Relaxed structures: amorphous Ti51Sr42Ta7 oxide

A learned potential made each cell by melting and quenching, and DFT then relaxed it at 0 K.

A cell of the glass, with its volume free (O64Sr16Ta4Ti19), relaxed in r2SCAN+rVV10:
103
Lattice="11.2361 0 0 0 11.2361 0 0 0 11.2361" pbc="T T T"
O 1.88 1.225 0.02
O 5.053 9.287 0.066
O 9.876 0.317 0.239
O 7.502 8.098 0.529
O 7.487 0.592 0.736
O 10.315 8.211 0.785
Sr 0.701 10.323 0.911
O 4.533 0.59 1.032
O 3.958 3.197 1.128
Sr 6.325 2.582 1.415
O 10.448 4.808 1.357
Ti 2.89 1.602 1.454
O 2.467 5.684 1.539
Sr 5.971 6.381 1.481
O 9.063 2.623 1.552
Ta 8.817 8.345 1.851
O 1.599 2.978 1.979
Ta 9.053 0.751 2.075
O 1.846 8.613 2.077
O 8.484 6.39 2.272
Ti 3.112 4.343 2.414
Sr 5.856 9.963 2.362
O 8.519 10.14 2.395
O 10.901 0.728 2.619
Ti 9.364 4.188 2.624
Sr 0.424 6.577 2.657
O 4.444 7.928 2.715
O 2.363 0.699 2.912
O 7.452 4.126 2.957
O 4.829 4.939 3.051
Ti 0.837 1.949 3.514
O 9.928 8.069 3.538
Ti 2.865 8.297 3.549
O 8.087 1.269 3.68
O 7.221 8.176 3.732
O 5.489 2.419 3.862
O 10.533 3.138 3.869
O 2.474 3.764 4.164
Ti 6.111 4.2 4.184
O 9.742 5.353 4.223
Ti 8.366 6.784 4.223
O 2.778 6.461 4.332
O 5.898 11.121 4.534
O 1.083 8.376 4.771
O 3.588 9.346 4.838
Ti 6.734 1.412 4.906
O 7.04 5.8 4.97
Sr 3.474 0.565 5.192
O 1.146 1.514 5.158
Sr 5.225 7.304 5.205
Ti 10.617 8.75 5.199
O 9.923 10.359 5.24
Ti 2.659 5.077 5.428
Ti 10.337 4.118 5.555
O 6.915 3.278 5.735
O 4.617 4.66 5.77
Sr 7.567 9.766 5.803
O 9.202 7.557 5.864
O 0.725 4.754 5.961
O 9.893 2.703 6.749
Sr 10.991 0.587 6.842
O 7.175 0.757 6.763
O 4.798 1.947 6.898
O 9.183 5.037 6.933
Ti 5.569 3.545 6.984
Sr 2.488 8.78 6.956
O 2.73 6.127 7.069
O 6.904 7.743 7.058
O 11.19 9.063 7.202
O 5.163 10.226 7.328
Ti 8.357 6.702 7.391
O 2.195 11.14 7.369
Ti 5.719 0.486 7.921
Ti 8.929 3.311 8.223
Sr 0.401 5.76 8.224
O 7.029 3.578 8.362
O 4.712 4.459 8.498
O 9.632 7.353 8.59
Ti 3.688 6.143 8.699
O 3.946 7.891 8.723
O 1.338 2.169 8.933
Ta 10.68 9.034 9.001
Ta 2.102 0.454 9.14
O 7.467 6.169 9.061
O 4.034 1.018 9.291
O 8.898 1.69 9.288
O 9.978 4.203 9.382
Sr 6.359 8.479 9.408
O 0.339 10.741 9.363
O 8.919 9.886 9.466
O 6.397 11.167 9.647
Ti 6.298 4.956 9.678
O 2.322 5.617 9.708
O 0.744 7.999 9.777
Sr 3.136 3.372 10.057
Ti 8.376 0.251 10.297
O 5.024 6.14 10.361
O 2.825 10.243 10.365
Ti 4.586 10.88 10.709
Sr 9.167 6.053 10.872
Sr 10.922 2.623 11.073
O 7.013 4.485 11.221
Sr 2.955 7.765 11.224

A cell of the glass, with its volume free (O64Sr16Ta4Ti19), relaxed in r2SCAN+rVV10:
103
Lattice="11.269 0 0 0 11.269 0 0 0 11.269" pbc="T T T"
Ti 4.188 10.266 0.029
Sr 5.234 3.872 0.068
O 7.257 2.547 0.167
O 2.464 9.548 0.244
O 9.91 2.91 0.324
O 8.312 9.657 0.27
O 9.72 6.04 0.703
O 3.726 0.704 1.04
Sr 3.697 7.485 1.144
O 3.031 3.322 1.213
O 11.241 8.364 1.253
O 1.038 1.428 1.44
O 0.893 4.724 1.389
O 6.48 5.459 1.434
Ta 0.072 6.504 1.538
Sr 7.127 0.365 1.562
O 5.051 9.746 1.69
Ti 10.585 2.059 1.783
Sr 8.433 4.208 1.85
Sr 8.286 7.798 1.935
O 9.583 0.666 2.281
Ta 2.817 1.653 2.325
Sr 0.192 10.364 2.399
Ti 2.452 4.637 2.487
O 4.147 5.369 2.498
O 1.907 6.605 2.786
Ti 5.884 5.852 3.03
O 7.157 2.45 3.059
O 5.914 7.721 3.098
O 10.214 3.081 3.183
O 10.515 6.634 3.243
O 7.828 5.894 3.546
Ti 5.229 9.384 3.54
O 2.093 0.372 3.611
O 4.242 2.151 3.551
O 1.965 3.444 3.705
O 3.437 9.088 3.849
O 6.182 10.999 3.824
O 9.36 9.017 3.987
Ti 5.848 2.769 4.182
O 0.872 8.93 4.179
O 5.875 4.59 4.518
Ti 2.204 7.502 4.479
Sr 8.858 1.585 4.733
Sr 10.999 4.658 4.734
Ti 10.522 7.973 4.754
O 3.698 6.594 5.131
Ti 2.416 10.367 5.069
Ti 7.915 5.514 5.324
O 0.937 6.623 5.396
O 5.74 9.306 5.593
O 3.905 11.264 5.63
O 6.296 1.844 5.668
O 8.619 3.926 5.689
O 9.29 6.666 5.721
Ti 5.847 11.13 5.767
Sr 2.703 2.344 5.866
O 2.284 8.886 6.285
O 1.208 11.238 6.258
Ti 4.71 5.786 6.416
O 7.994 11.062 6.384
O 6.602 6.069 6.54
O 0.621 3.46 6.565
O 10.723 8.684 6.59
O 4.25 4.116 6.705
Sr 7.845 8.548 6.664
O 9.748 1.839 7.304
Ti 0.569 9.861 7.347
O 5.567 11.217 7.64
Sr 6.631 3.49 7.656
Sr 1.461 6.839 7.689
Sr 4.096 9.258 7.906
Ta 8.786 0.357 8.015
O 4.136 6.675 7.962
Ta 10.871 3.388 8.121
O 10.581 10.771 8.339
O 6.317 8.195 8.538
O 11.227 5.186 8.675
O 7.397 1.461 8.796
O 1.487 9.119 8.869
O 8.203 9.868 8.912
O 9.034 3.685 9.056
Ti 5.416 0.798 9.25
O 4.895 2.469 9.311
O 0.802 2.626 9.272
O 6.463 5.246 9.383
Ti 5.404 6.637 9.552
O 3.755 11.183 9.639
Sr 8.967 6.145 9.677
O 10.373 8.302 9.913
O 9.333 0.684 10.117
Ti 6.76 9.075 10.123
Sr 1.554 0.635 10.315
Ti 8.614 2.357 10.325
Ti 9.617 9.977 10.328
Sr 1.853 4.576 10.441
O 4.775 8.69 10.42
O 4.103 5.897 10.611
Ti 0.835 8.665 10.707
O 6.057 10.939 10.677
O 7.004 7.46 10.855
O 1.346 6.895 11.08
O 11.242 10.387 11.108
